Relaxed structures from a DFT study of Ti at the (11-23)[1-100] symmetric tilt grain boundary in hcp Ru

They can include metastable forms and reference structures, such as a clean host or a free molecule. Learned potentials proposed many of the starting structures, and made any amorphous part.

A periodic cell (155 Ru and 1 Ti atoms), relaxed in r2SCAN with the first 21 atoms held:
156
Lattice="7.0255 -5.8839 0 7.0255 5.8839 0 0 0 26.038" pbc="T T T"
Ru 4.684 -3.165 0
Ru 9.367 -3.165 0
Ru 7.025 2.719 0
Ru 1.209 0.243 0.578
Ru 5.892 0.243 0.578
Ru 10.576 0.243 0.578
Ru 6.915 -2.147 1.208
Ru 4.573 3.737 1.208
Ru 9.257 3.737 1.208
Ru 6.079 -4.632 1.687
Ru 3.737 1.252 1.687
Ru 8.42 1.252 1.687
Ru 7.972 -4.632 24.351
Ru 5.631 1.252 24.351
Ru 10.314 1.252 24.351
Ru 7.135 -2.147 24.83
Ru 4.794 3.737 24.83
Ru 9.478 3.737 24.83
Ru 3.475 0.243 25.46
Ru 8.159 0.243 25.46
Ru 12.842 0.243 25.46
Ru 4.517 -1.29 2.031
Ru 9.2 -1.29 2.033
Ru 6.86 4.591 2.035
Ru 8.399 -3.756 2.558
Ru 6.058 2.13 2.56
Ru 10.742 2.13 2.557
Ru 2.164 -0.329 3.08
Ru 6.849 -0.329 3.079
Ru 11.531 -0.329 3.08
Ru 6.059 -2.783 3.592
Ru 3.717 3.099 3.595
Ru 8.4 3.101 3.594
Ru 6.857 -5.273 4.077
Ru 4.516 0.613 4.079
Ru 9.199 0.613 4.077
Ru 3.721 -1.872 4.537
Ru 8.406 -1.874 4.543
Ru 6.064 4.013 4.536
Ru 2.159 1.543 5.034
Ru 6.842 1.541 5.04
Ru 11.527 1.547 5.03
Ru 1.384 -0.924 5.53
Ru 6.067 -0.925 5.532
Ru 10.753 -0.922 5.525
Ru 6.854 -3.398 6.014
Ru 4.509 2.481 6.015
Ru 9.191 2.484 6.018
Ru 3.717 0 6.512
Ru 8.4 0.002 6.509
Ru 13.086 0.006 6.508
Ru 4.499 -2.466 6.99
Ru 9.19 -2.475 6.99
Ru 6.848 3.408 6.998
Ru 1.377 0.932 7.495
Ru 6.068 0.928 7.486
Ru 10.748 0.933 7.482
Ru 6.838 -1.55 7.996
Ru 2.154 -1.54 7.993
Ru 11.524 -1.535 7.981
Ru 6.06 -4.006 8.461
Ru 3.716 1.877 8.473
Ru 8.403 1.875 8.482
Ru 4.505 -0.601 8.935
Ru 9.193 -0.591 8.939
Ru 6.857 5.274 8.944
Ru 3.718 -3.097 9.429
Ru 8.404 -3.085 9.41
Ru 6.054 2.79 9.419
Ru 2.151 0.332 9.934
Ru 6.851 0.342 9.926
Ru 11.513 0.33 9.925
Ru 6.04 -2.103 10.445
Ru 10.742 -2.121 10.443
Ru 8.384 3.769 10.474
Ti 6.817 -4.587 11.024
Ru 4.527 1.29 10.975
Ru 9.188 1.288 10.99
Ru 8.4 -1.268 11.338
Ru 3.707 -1.243 11.343
Ru 6.055 4.607 11.355
Ru 4.552 -3.727 11.817
Ru 9.314 -3.71 11.82
Ru 6.914 2.136 11.821
Ru 5.891 -0.267 12.418
Ru 10.579 -0.251 12.416
Ru 1.17 -0.169 12.433
Ru 4.654 3.113 13.018
Ru 7.073 -2.745 13.071
Ru 9.38 3.153 13.062
Ru 3.449 -0.266 13.623
Ru 8.139 -0.276 13.626
Ru 12.816 -0.311 13.637
Ru 9.464 -3.751 14.247
Ru 4.822 -3.748 14.224
Ru 7.141 2.139 14.227
Ru 10.319 -1.26 14.704
Ru 5.653 -1.249 14.704
Ru 7.996 4.628 14.702
Ru 9.541 1.277 15.043
Ru 7.189 -4.626 15.056
Ru 4.854 1.268 15.057
Ru 3.319 -2.146 15.575
Ru 7.989 -2.139 15.599
Ru 5.645 3.736 15.582
Ru 2.521 0.317 16.119
Ru 7.204 0.324 16.111
Ru 11.885 0.315 16.108
Ru 5.65 -3.103 16.62
Ru 10.338 -3.106 16.618
Ru 7.996 2.777 16.616
Ru 4.852 -0.617 17.098
Ru 9.536 -0.619 17.101
Ru 7.192 5.263 17.099
Ru 7.985 -4.023 17.565
Ru 5.645 1.863 17.566
Ru 10.328 1.862 17.562
Ru 2.525 -1.556 18.055
Ru 7.206 -1.554 18.061
Ru 11.891 -1.553 18.058
Ru 3.299 0.917 18.554
Ru 7.984 0.917 18.552
Ru 12.666 0.916 18.55
Ru 4.857 -2.488 19.041
Ru 9.541 -2.487 19.042
Ru 7.2 3.397 19.041
Ru 0.964 -0.006 19.532
Ru 5.647 -0.005 19.532
Ru 10.331 -0.006 19.532
Ru 7.198 -3.413 20.022
Ru 4.856 2.473 20.021
Ru 9.54 2.472 20.021
Ru 3.298 -0.933 20.511
Ru 7.983 -0.933 20.513
Ru 12.666 -0.933 20.511
Ru 2.523 1.537 21.007
Ru 7.207 1.537 21.006
Ru 11.891 1.537 21.006
Ru 5.645 -1.878 21.499
Ru 10.328 -1.879 21.498
Ru 7.987 4.005 21.498
Ru 7.193 -5.28 21.962
Ru 4.851 0.604 21.961
Ru 9.535 0.605 21.961
Ru 7.991 -2.788 22.444
Ru 5.649 3.096 22.444
Ru 10.334 3.095 22.444
Ru 2.519 -0.335 22.959
Ru 7.203 -0.334 22.959
Ru 11.886 -0.335 22.958
Ru 5.652 -3.759 23.48
Ru 3.31 2.125 23.481
Ru 7.994 2.125 23.48
Ru 4.851 -1.293 24.007
Ru 9.535 -1.293 24.008
Ru 7.193 4.59 24.007

A slab (155 Ru and 1 Ti atoms, net moment 1.4 μB), relaxed in r2SCAN with the first 21 atoms held:
156
Lattice="7.0255 -5.8839 0 7.0255 5.8839 0 0 0 37.92" pbc="T T F"
Ru 7.97 -4.627 17.519
Ru 5.629 1.257 17.519
Ru 10.313 1.257 17.519
Ru 7.13 -2.144 17.993
Ru 4.789 3.74 17.993
Ru 9.473 3.74 17.993
Ru 3.472 0.247 18.628
Ru 8.156 0.247 18.628
Ru 12.84 0.247 18.628
Ru 4.683 -3.158 19.201
Ru 9.366 -3.158 19.201
Ru 7.024 2.726 19.201
Ru 1.205 0.25 19.782
Ru 5.889 0.25 19.782
Ru 10.573 0.25 19.782
Ru 6.915 -2.14 20.409
Ru 4.573 3.744 20.409
Ru 9.257 3.744 20.409
Ru 6.074 -4.626 20.891
Ru 3.732 1.258 20.891
Ru 8.415 1.258 20.891
Ru 7.197 -2.757 6.491
Ru 4.855 3.127 6.491
Ru 9.539 3.127 6.491
Ru 3.278 -0.302 6.943
Ru 7.962 -0.302 6.943
Ru 12.645 -0.302 6.943
Ru 4.871 -3.678 7.36
Ru 9.555 -3.678 7.36
Ru 7.213 2.206 7.36
Ru 5.604 -1.213 7.781
Ru 10.288 -1.213 7.781
Ru 7.946 4.671 7.781
Ru 7.219 -4.616 8.257
Ru 4.878 1.268 8.257
Ru 9.561 1.268 8.257
Ru 3.307 -2.156 8.791
Ru 7.99 -2.156 8.791
Ru 5.649 3.727 8.791
Ru 2.5 0.327 9.254
Ru 7.184 0.327 9.254
Ru 11.867 0.327 9.254
Ru 5.635 -3.075 9.743
Ru 10.319 -3.075 9.743
Ru 7.977 2.809 9.743
Ru 4.867 -0.603 10.242
Ru 9.55 -0.603 10.242
Ru 7.208 5.281 10.242
Ru 7.973 -4.014 10.745
Ru 5.631 1.87 10.745
Ru 10.315 1.87 10.745
Ru 2.511 -1.544 11.229
Ru 7.194 -1.544 11.229
Ru 11.878 -1.544 11.229
Ru 3.299 0.928 11.701
Ru 7.982 0.928 11.701
Ru 12.666 0.928 11.701
Ru 4.856 -2.476 12.199
Ru 9.539 -2.476 12.199
Ru 7.197 3.408 12.199
Ru 0.956 0.012 12.697
Ru 5.64 0.012 12.697
Ru 10.323 0.013 12.697
Ru 7.192 -3.4 13.188
Ru 4.85 2.484 13.188
Ru 9.534 2.484 13.188
Ru 3.294 -0.925 13.672
Ru 7.977 -0.926 13.672
Ru 12.661 -0.926 13.672
Ru 2.52 1.545 14.162
Ru 7.204 1.545 14.162
Ru 11.887 1.546 14.162
Ru 5.639 -1.873 14.659
Ru 10.322 -1.873 14.659
Ru 7.981 4.011 14.659
Ru 7.189 -5.273 15.127
Ru 4.847 0.611 15.128
Ru 9.531 0.611 15.128
Ru 7.988 -2.779 15.607
Ru 5.646 3.105 15.607
Ru 10.33 3.105 15.607
Ru 2.513 -0.326 16.122
Ru 7.196 -0.327 16.122
Ru 11.88 -0.327 16.122
Ru 5.647 -3.752 16.642
Ru 3.305 2.131 16.642
Ru 7.989 2.131 16.642
Ru 4.848 -1.285 17.17
Ru 9.532 -1.286 17.17
Ru 7.19 4.598 17.171
Ru 4.515 -1.285 21.234
Ru 9.198 -1.284 21.235
Ru 6.856 4.601 21.234
Ru 8.397 -3.751 21.765
Ru 6.055 2.135 21.765
Ru 10.737 2.132 21.764
Ru 2.165 -0.326 22.287
Ru 6.849 -0.325 22.284
Ru 11.531 -0.324 22.285
Ru 6.06 -2.777 22.797
Ru 3.719 3.104 22.798
Ru 8.402 3.109 22.798
Ru 6.856 -5.273 23.284
Ru 4.516 0.61 23.283
Ru 9.201 0.611 23.283
Ru 3.724 -1.866 23.747
Ru 8.407 -1.869 23.745
Ru 6.065 4.015 23.747
Ru 11.529 1.548 24.237
Ru 2.16 1.552 24.238
Ru 6.844 1.551 24.239
Ru 1.385 -0.914 24.729
Ru 6.069 -0.917 24.728
Ru 10.751 -0.923 24.735
Ru 6.854 -3.39 25.22
Ru 4.509 2.489 25.222
Ru 9.194 2.487 25.226
Ru 3.722 0.004 25.717
Ru 8.406 0.006 25.721
Ru 13.094 0.009 25.717
Ru 4.512 -2.478 26.207
Ru 9.197 -2.469 26.21
Ru 6.852 3.406 26.208
Ru 1.383 0.936 26.695
Ru 6.067 0.925 26.687
Ru 10.745 0.929 26.686
Ru 2.157 -1.536 27.175
Ru 6.844 -1.53 27.174
Ru 11.526 -1.535 27.168
Ru 6.08 -4.001 27.679
Ru 3.731 1.877 27.685
Ru 8.42 1.881 27.673
Ru 4.511 -0.601 28.172
Ru 9.186 -0.607 28.188
Ru 6.845 5.29 28.179
Ru 6.056 2.814 28.65
Ru 3.721 -3.077 28.66
Ru 8.407 -3.087 28.694
Ru 2.198 0.305 29.103
Ru 6.871 0.318 29.107
Ru 11.545 0.342 29.107
Ru 10.767 -2.14 29.65
Ru 6.108 -2.142 29.675
Ru 8.435 3.755 29.666
Ru 6.772 -4.636 30.148
Ru 4.492 1.248 30.124
Ru 9.16 1.291 30.127
Ru 3.738 -1.193 30.555
Ru 8.433 -1.151 30.583
Ru 6.049 4.669 30.561
Ru 4.488 -3.703 30.98
Ru 6.835 2.173 30.96
Ti 9.256 -3.749 31.058
Ru 6.091 -0.271 31.429
Ru 10.741 -0.263 31.407
Ru 1.376 -0.229 31.421

A slab (155 Ru and 1 Ti atoms, net moment 0.6 μB), relaxed in r2SCAN with the first 21 atoms held:
156
Lattice="7.0255 -5.8839 0 7.0255 5.8839 0 0 0 37.92" pbc="T T F"
Ru 7.97 -4.627 17.519
Ru 5.629 1.257 17.519
Ru 10.313 1.257 17.519
Ru 7.13 -2.144 17.993
Ru 4.789 3.74 17.993
Ru 9.473 3.74 17.993
Ru 3.472 0.247 18.628
Ru 8.156 0.247 18.628
Ru 12.84 0.247 18.628
Ru 4.683 -3.158 19.201
Ru 9.366 -3.158 19.201
Ru 7.024 2.726 19.201
Ru 1.205 0.25 19.782
Ru 5.889 0.25 19.782
Ru 10.573 0.25 19.782
Ru 6.915 -2.14 20.409
Ru 4.573 3.744 20.409
Ru 9.257 3.744 20.409
Ru 6.074 -4.626 20.891
Ru 3.732 1.258 20.891
Ru 8.415 1.258 20.891
Ti 7.2 -2.731 6.503
Ru 4.86 3.135 6.488
Ru 9.536 3.118 6.501
Ru 3.281 -0.317 6.934
Ru 7.995 -0.268 6.908
Ru 12.633 -0.306 6.95
Ru 4.835 -3.727 7.35
Ru 9.596 -3.691 7.366
Ru 7.212 2.215 7.362
Ru 5.603 -1.218 7.799
Ru 10.273 -1.211 7.774
Ru 7.947 4.672 7.771
Ru 7.22 -4.622 8.228
Ru 4.881 1.27 8.258
Ru 9.556 1.281 8.294
Ru 3.309 -2.145 8.798
Ru 7.978 -2.146 8.776
Ru 5.649 3.716 8.797
Ru 2.502 0.329 9.248
Ru 7.189 0.321 9.233
Ru 11.862 0.314 9.264
Ru 5.639 -3.088 9.717
Ru 10.319 -3.073 9.741
Ru 7.974 2.815 9.748
Ru 9.552 -0.595 10.25
Ru 7.203 5.279 10.241
Ru 4.872 -0.604 10.258
Ru 7.969 -4.008 10.731
Ru 5.634 1.868 10.743
Ru 10.316 1.865 10.749
Ru 2.515 -1.546 11.232
Ru 7.184 -1.535 11.234
Ru 11.876 -1.547 11.234
Ru 3.293 0.929 11.702
Ru 7.979 0.933 11.701
Ru 12.669 0.923 11.705
Ru 4.858 -2.479 12.193
Ru 9.537 -2.477 12.196
Ru 7.197 3.408 12.188
Ru 0.956 0.014 12.697
Ru 5.64 0.008 12.695
Ru 10.324 0.012 12.704
Ru 7.193 -3.398 13.185
Ru 4.85 2.481 13.189
Ru 9.535 2.484 13.186
Ru 3.294 -0.926 13.672
Ru 7.979 -0.925 13.675
Ru 12.662 -0.922 13.673
Ru 2.521 1.546 14.161
Ru 7.202 1.544 14.165
Ru 11.886 1.546 14.163
Ru 5.639 -1.875 14.658
Ru 10.322 -1.873 14.66
Ru 7.98 4.013 14.659
Ru 7.19 -5.272 15.127
Ru 4.848 0.612 15.127
Ru 9.529 0.611 15.128
Ru 7.988 -2.778 15.605
Ru 5.646 3.104 15.607
Ru 10.329 3.106 15.606
Ru 2.513 -0.325 16.124
Ru 7.196 -0.326 16.122
Ru 11.88 -0.326 16.123
Ru 5.648 -3.753 16.64
Ru 3.306 2.13 16.642
Ru 7.989 2.132 16.642
Ru 4.847 -1.287 17.171
Ru 9.532 -1.286 17.17
Ru 7.191 4.599 17.172
Ru 4.514 -1.284 21.236
Ru 9.197 -1.284 21.236
Ru 6.855 4.6 21.235
Ru 8.396 -3.751 21.764
Ru 6.054 2.133 21.764
Ru 10.738 2.133 21.764
Ru 2.165 -0.325 22.285
Ru 6.849 -0.325 22.285
Ru 11.533 -0.325 22.285
Ru 6.061 -2.778 22.797
Ru 3.718 3.105 22.797
Ru 8.402 3.105 22.797
Ru 6.857 -5.274 23.284
Ru 4.515 0.61 23.284
Ru 9.199 0.61 23.284
Ru 3.724 -1.869 23.748
Ru 8.408 -1.869 23.748
Ru 6.066 4.015 23.748
Ru 2.16 1.55 24.238
Ru 6.844 1.55 24.238
Ru 11.527 1.55 24.238
Ru 1.384 -0.917 24.731
Ru 6.068 -0.917 24.731
Ru 10.752 -0.917 24.731
Ru 6.853 -3.392 25.218
Ru 4.511 2.492 25.218
Ru 9.194 2.492 25.218
Ru 3.724 0.007 25.717
Ru 8.407 0.007 25.717
Ru 13.091 0.007 25.717
Ru 4.51 -2.477 26.213
Ru 9.194 -2.477 26.213
Ru 6.852 3.407 26.213
Ru 1.381 0.932 26.687
Ru 6.065 0.932 26.687
Ru 10.748 0.932 26.687
Ru 2.16 -1.534 27.176
Ru 6.843 -1.534 27.176
Ru 11.527 -1.534 27.176
Ru 6.079 -4.006 27.674
Ru 3.737 1.878 27.674
Ru 8.421 1.878 27.674
Ru 4.506 -0.596 28.173
Ru 9.189 -0.596 28.173
Ru 6.848 5.287 28.173
Ru 3.713 -3.075 28.661
Ru 8.397 -3.075 28.661
Ru 6.055 2.809 28.661
Ru 2.178 0.325 29.123
Ru 6.861 0.325 29.123
Ru 11.545 0.325 29.123
Ru 6.091 -2.137 29.664
Ru 10.775 -2.137 29.664
Ru 8.433 3.747 29.664
Ru 6.817 -4.616 30.136
Ru 4.475 1.268 30.136
Ru 9.158 1.268 30.136
Ru 3.74 -1.195 30.556
Ru 8.424 -1.195 30.556
Ru 6.082 4.689 30.556
Ru 4.489 -3.705 30.973
Ru 9.173 -3.706 30.973
Ru 6.831 2.178 30.973
Ru 1.385 -0.274 31.426
Ru 6.068 -0.274 31.426
Ru 10.752 -0.274 31.426

A slab (155 Ru and 1 Ti atoms, net moment 1.2 μB), relaxed in r2SCAN with the first 21 atoms held:
156
Lattice="7.0255 -5.8839 0 7.0255 5.8839 0 0 0 37.92" pbc="T T F"
Ru 7.97 -4.627 17.519
Ru 5.629 1.257 17.519
Ru 10.313 1.257 17.519
Ru 7.13 -2.144 17.993
Ru 4.789 3.74 17.993
Ru 9.473 3.74 17.993
Ru 3.472 0.247 18.628
Ru 8.156 0.247 18.628
Ru 12.84 0.247 18.628
Ru 4.683 -3.158 19.201
Ru 9.366 -3.158 19.201
Ru 7.024 2.726 19.201
Ru 1.205 0.25 19.782
Ru 5.889 0.25 19.782
Ru 10.573 0.25 19.782
Ru 6.915 -2.14 20.409
Ru 4.573 3.744 20.409
Ru 9.257 3.744 20.409
Ru 6.074 -4.626 20.891
Ru 3.732 1.258 20.891
Ru 8.415 1.258 20.891
Ru 7.233 -2.676 6.469
Ru 4.861 3.115 6.494
Ru 9.523 3.129 6.496
Ru 3.25 -0.3 6.903
Ru 8.046 -0.341 6.905
Ru 12.653 -0.323 6.955
Ru 4.891 -3.676 7.345
Ru 9.552 -3.664 7.366
Ru 7.208 2.171 7.36
Ti 5.584 -1.214 7.67
Ru 10.3 -1.216 7.782
Ru 7.934 4.658 7.766
Ru 7.214 -4.603 8.254
Ru 4.837 1.294 8.292
Ru 9.572 1.288 8.27
Ru 3.303 -2.156 8.78
Ru 7.978 -2.163 8.81
Ru 5.654 3.721 8.8
Ru 2.509 0.315 9.238
Ru 7.196 0.329 9.238
Ru 11.867 0.316 9.261
Ru 5.646 -3.095 9.747
Ru 10.31 -3.076 9.747
Ru 7.979 2.812 9.743
Ru 4.877 -0.604 10.24
Ru 9.543 -0.598 10.243
Ru 7.209 5.274 10.235
Ru 7.974 -4.012 10.739
Ru 5.636 1.855 10.736
Ru 10.316 1.873 10.748
Ru 2.514 -1.54 11.226
Ru 7.185 -1.544 11.23
Ru 11.879 -1.548 11.231
Ru 3.295 0.936 11.709
Ru 7.979 0.929 11.706
Ru 12.666 0.924 11.706
Ru 4.856 -2.477 12.196
Ru 9.541 -2.481 12.197
Ru 7.196 3.407 12.194
Ru 0.957 0.009 12.698
Ru 5.641 0.013 12.702
Ru 10.323 0.009 12.698
Ru 7.193 -3.403 13.187
Ru 4.852 2.482 13.183
Ru 9.535 2.484 13.187
Ru 3.294 -0.924 13.671
Ru 7.978 -0.928 13.671
Ru 12.661 -0.928 13.665
Ru 2.52 1.545 14.164
Ru 7.203 1.542 14.16
Ru 11.887 1.547 14.167
Ru 5.639 -1.873 14.659
Ru 10.323 -1.872 14.66
Ru 7.979 4.011 14.659
Ru 7.188 -5.271 15.127
Ru 4.846 0.611 15.129
Ru 9.53 0.611 15.128
Ru 7.988 -2.779 15.605
Ru 5.647 3.104 15.608
Ru 10.328 3.104 15.605
Ru 2.513 -0.326 16.123
Ru 7.196 -0.328 16.122
Ru 11.881 -0.325 16.121
Ru 5.648 -3.754 16.641
Ru 3.306 2.132 16.643
Ru 7.989 2.132 16.642
Ru 4.848 -1.285 17.171
Ru 9.531 -1.285 17.17
Ru 7.189 4.597 17.171
Ru 4.514 -1.284 21.236
Ru 9.198 -1.283 21.236
Ru 6.855 4.6 21.236
Ru 8.397 -3.751 21.764
Ru 6.054 2.133 21.764
Ru 10.738 2.133 21.764
Ru 2.165 -0.325 22.285
Ru 6.849 -0.325 22.285
Ru 11.533 -0.325 22.285
Ru 6.061 -2.779 22.797
Ru 3.719 3.105 22.797
Ru 8.402 3.105 22.797
Ru 6.857 -5.274 23.284
Ru 4.515 0.61 23.284
Ru 9.199 0.61 23.284
Ru 3.724 -1.869 23.748
Ru 8.408 -1.869 23.748
Ru 6.066 4.015 23.748
Ru 2.16 1.55 24.238
Ru 6.844 1.55 24.238
Ru 11.527 1.55 24.238
Ru 1.385 -0.917 24.731
Ru 6.068 -0.917 24.731
Ru 10.752 -0.917 24.731
Ru 6.853 -3.392 25.218
Ru 4.511 2.492 25.218
Ru 9.194 2.492 25.218
Ru 3.724 0.007 25.717
Ru 8.407 0.007 25.717
Ru 13.091 0.007 25.717
Ru 4.51 -2.477 26.213
Ru 9.194 -2.477 26.213
Ru 6.852 3.407 26.213
Ru 1.381 0.932 26.687
Ru 6.065 0.932 26.687
Ru 10.748 0.932 26.687
Ru 2.16 -1.534 27.176
Ru 6.843 -1.534 27.176
Ru 11.527 -1.534 27.176
Ru 6.079 -4.006 27.674
Ru 3.737 1.878 27.674
Ru 8.421 1.878 27.674
Ru 4.506 -0.597 28.173
Ru 9.189 -0.596 28.173
Ru 6.848 5.287 28.173
Ru 3.713 -3.075 28.661
Ru 8.397 -3.075 28.661
Ru 6.055 2.809 28.661
Ru 2.178 0.325 29.123
Ru 6.861 0.325 29.123
Ru 11.545 0.325 29.123
Ru 6.092 -2.137 29.664
Ru 10.775 -2.137 29.664
Ru 8.433 3.747 29.664
Ru 6.817 -4.616 30.136
Ru 4.475 1.268 30.136
Ru 9.159 1.268 30.136
Ru 3.74 -1.195 30.556
Ru 8.424 -1.195 30.556
Ru 6.082 4.689 30.556
Ru 4.489 -3.706 30.973
Ru 9.173 -3.706 30.973
Ru 6.831 2.178 30.973
Ru 1.385 -0.274 31.426
Ru 6.068 -0.274 31.426
Ru 10.752 -0.274 31.426

A slab (156 Ru and 1 Ti atoms, net moment 2.4 μB), relaxed in r2SCAN with the first 21 atoms held:
157
Lattice="7.0255 -5.8839 0 7.0255 5.8839 0 0 0 37.92" pbc="T T F"
Ru 7.97 -4.627 17.519
Ru 5.629 1.257 17.519
Ru 10.313 1.257 17.519
Ru 7.13 -2.144 17.993
Ru 4.789 3.74 17.993
Ru 9.473 3.74 17.993
Ru 3.472 0.247 18.628
Ru 8.156 0.247 18.628
Ru 12.84 0.247 18.628
Ru 4.683 -3.158 19.201
Ru 9.366 -3.158 19.201
Ru 7.024 2.726 19.201
Ru 1.205 0.25 19.782
Ru 5.889 0.25 19.782
Ru 10.573 0.25 19.782
Ru 6.915 -2.14 20.409
Ru 4.573 3.744 20.409
Ru 9.257 3.744 20.409
Ru 6.074 -4.626 20.891
Ru 3.732 1.258 20.891
Ru 8.415 1.258 20.891
Ti 7.924 -5.126 6.004
Ru 7.185 -2.725 6.445
Ru 4.855 3.134 6.488
Ru 9.55 3.086 6.47
Ru 3.266 -0.324 6.923
Ru 7.963 -0.289 6.932
Ru 12.653 -0.332 6.901
Ru 4.887 -3.675 7.335
Ru 9.564 -3.7 7.322
Ru 7.202 2.202 7.358
Ru 7.963 4.667 7.748
Ru 5.613 -1.198 7.814
Ru 10.256 -1.213 7.771
Ru 4.867 1.263 8.244
Ru 7.195 -4.627 8.293
Ru 9.56 1.266 8.272
Ru 3.303 -2.172 8.77
Ru 7.99 -2.164 8.773
Ru 5.644 3.73 8.791
Ru 2.509 0.313 9.238
Ru 11.872 0.337 9.239
Ru 7.185 0.327 9.254
Ru 5.622 -3.052 9.747
Ru 10.317 -3.073 9.763
Ru 7.978 2.796 9.756
Ru 4.858 -0.598 10.246
Ru 9.544 -0.613 10.236
Ru 7.21 5.279 10.239
Ru 5.63 1.869 10.742
Ru 10.319 1.865 10.742
Ru 7.99 -4.006 10.762
Ru 2.509 -1.549 11.224
Ru 7.198 -1.543 11.229
Ru 11.883 -1.541 11.223
Ru 3.294 0.928 11.7
Ru 7.981 0.928 11.697
Ru 12.666 0.929 11.697
Ru 4.854 -2.473 12.203
Ru 9.539 -2.468 12.206
Ru 7.196 3.403 12.201
Ru 0.956 0.01 12.699
Ru 5.637 0.011 12.694
Ru 10.326 0.01 12.695
Ru 7.191 -3.401 13.191
Ru 4.851 2.484 13.188
Ru 9.533 2.482 13.186
Ru 3.292 -0.926 13.67
Ru 7.98 -0.928 13.672
Ru 12.661 -0.925 13.669
Ru 2.52 1.545 14.164
Ru 7.205 1.544 14.161
Ru 11.888 1.547 14.161
Ru 5.639 -1.872 14.66
Ru 10.323 -1.873 14.661
Ru 7.98 4.014 14.663
Ru 7.189 -5.273 15.126
Ru 4.846 0.612 15.126
Ru 9.53 0.613 15.127
Ru 7.988 -2.779 15.609
Ru 5.647 3.105 15.608
Ru 10.33 3.106 15.607
Ru 2.513 -0.328 16.12
Ru 7.197 -0.326 16.122
Ru 11.881 -0.327 16.123
Ru 5.647 -3.753 16.641
Ru 3.306 2.131 16.642
Ru 7.989 2.131 16.643
Ru 4.849 -1.285 17.171
Ru 9.532 -1.285 17.172
Ru 7.189 4.596 17.17
Ru 4.514 -1.284 21.235
Ru 9.197 -1.284 21.236
Ru 6.856 4.6 21.236
Ru 8.397 -3.751 21.764
Ru 6.054 2.133 21.764
Ru 10.738 2.133 21.764
Ru 2.165 -0.325 22.285
Ru 6.849 -0.325 22.285
Ru 11.533 -0.325 22.285
Ru 6.061 -2.779 22.797
Ru 3.718 3.105 22.797
Ru 8.402 3.105 22.797
Ru 6.857 -5.274 23.283
Ru 4.515 0.61 23.284
Ru 9.199 0.61 23.283
Ru 3.724 -1.869 23.748
Ru 8.408 -1.869 23.748
Ru 6.066 4.015 23.748
Ru 2.16 1.55 24.238
Ru 6.844 1.55 24.238
Ru 11.528 1.55 24.238
Ru 1.385 -0.917 24.731
Ru 6.068 -0.917 24.731
Ru 10.752 -0.917 24.731
Ru 6.853 -3.392 25.218
Ru 4.511 2.492 25.218
Ru 9.195 2.492 25.218
Ru 3.724 0.007 25.717
Ru 8.407 0.007 25.717
Ru 13.091 0.007 25.717
Ru 4.51 -2.477 26.213
Ru 9.194 -2.477 26.213
Ru 6.852 3.407 26.213
Ru 1.381 0.932 26.687
Ru 6.065 0.932 26.687
Ru 10.748 0.932 26.687
Ru 2.16 -1.534 27.176
Ru 6.843 -1.534 27.176
Ru 11.527 -1.534 27.176
Ru 6.079 -4.006 27.674
Ru 3.737 1.878 27.674
Ru 8.421 1.878 27.674
Ru 4.506 -0.597 28.173
Ru 9.189 -0.596 28.172
Ru 6.848 5.287 28.172
Ru 3.713 -3.075 28.661
Ru 8.397 -3.075 28.661
Ru 6.055 2.809 28.661
Ru 2.178 0.325 29.123
Ru 6.861 0.325 29.123
Ru 11.545 0.325 29.123
Ru 6.091 -2.137 29.664
Ru 10.775 -2.137 29.663
Ru 8.433 3.747 29.664
Ru 6.817 -4.616 30.136
Ru 4.475 1.268 30.136
Ru 9.159 1.268 30.136
Ru 3.74 -1.195 30.556
Ru 8.424 -1.195 30.556
Ru 6.082 4.689 30.556
Ru 4.489 -3.706 30.973
Ru 9.173 -3.706 30.973
Ru 6.831 2.178 30.973
Ru 1.385 -0.274 31.426
Ru 6.068 -0.274 31.426
Ru 10.752 -0.274 31.426
